Relaxed point defects in Mo6GaNi3N2 (P21)

Each is one defect in a periodic cell, named by the atoms that it adds and removes. Nearby atoms may have rearranged, and its site needn't be the most stable one. Unless it was free, the lattice is the bulk crystal's, which may come from another functional.

One N vacancy (Ga4Mo24N7Ni12), relaxed in r2SCAN:
47
Lattice="6.6444 0 -6.627 -0.0145 6.6602 -6.6531 0.0145 6.6602 6.6531" pbc="T T T"
N 5.824 4.996 -10.773
Mo 6.345 3.355 -9.6
Mo 6.348 9.941 -9.576
Mo 4.71 5.506 -9.094
Mo 2.471 7.172 -8.564
Mo 5.938 7.84 -7.963
N 4.186 6.679 -7.469
Ni 5.436 3.717 -7.091
Ni 5.417 10.394 -7.07
Mo 3.004 5.037 -6.916
Mo 3.647 8.356 -6.349
Ni 1.204 7.049 -6.209
Mo 5.331 6.117 -5.831
Mo 5.315 12.775 -5.818
Ni 6.194 2.056 -5.417
Ni 6.196 8.721 -5.38
Mo 4.167 3.852 -4.723
Mo 4.17 10.516 -4.718
Ni 2.869 6.274 -4.53
N 5.825 4.962 -4.131
Mo 1.913 8.792 -4.111
Ga 4.523 1.311 -3.762
Ga 4.493 7.945 -3.761
Mo 0.332 6.758 -3.65
Ga 2.155 4.629 -2.859
Ga 2.145 11.264 -2.852
Mo 4.733 5.46 -2.422
Ni 3.773 2.945 -2.096
Ni 3.803 9.613 -2.115
Mo 2.34 7.22 -1.933
Mo 5.844 7.805 -1.279
Ni 0.451 5.38 -1.219
Ni 0.449 12.054 -1.233
Mo 1.312 9.429 -0.895
Mo 1.322 2.779 -0.795
N 4.145 6.681 -0.817
Mo 3.005 5.043 -0.257
Mo 3.643 8.363 0.285
Ni 1.211 7.034 0.477
N 2.483 3.32 0.836
N 2.472 9.98 0.795
Mo 0.815 4.462 1.325
Mo 0.813 11.147 1.292
Ni 2.879 6.295 2.15
Mo 1.945 8.823 2.452
Mo 0.309 6.671 2.97
N 0.842 8.305 4.16
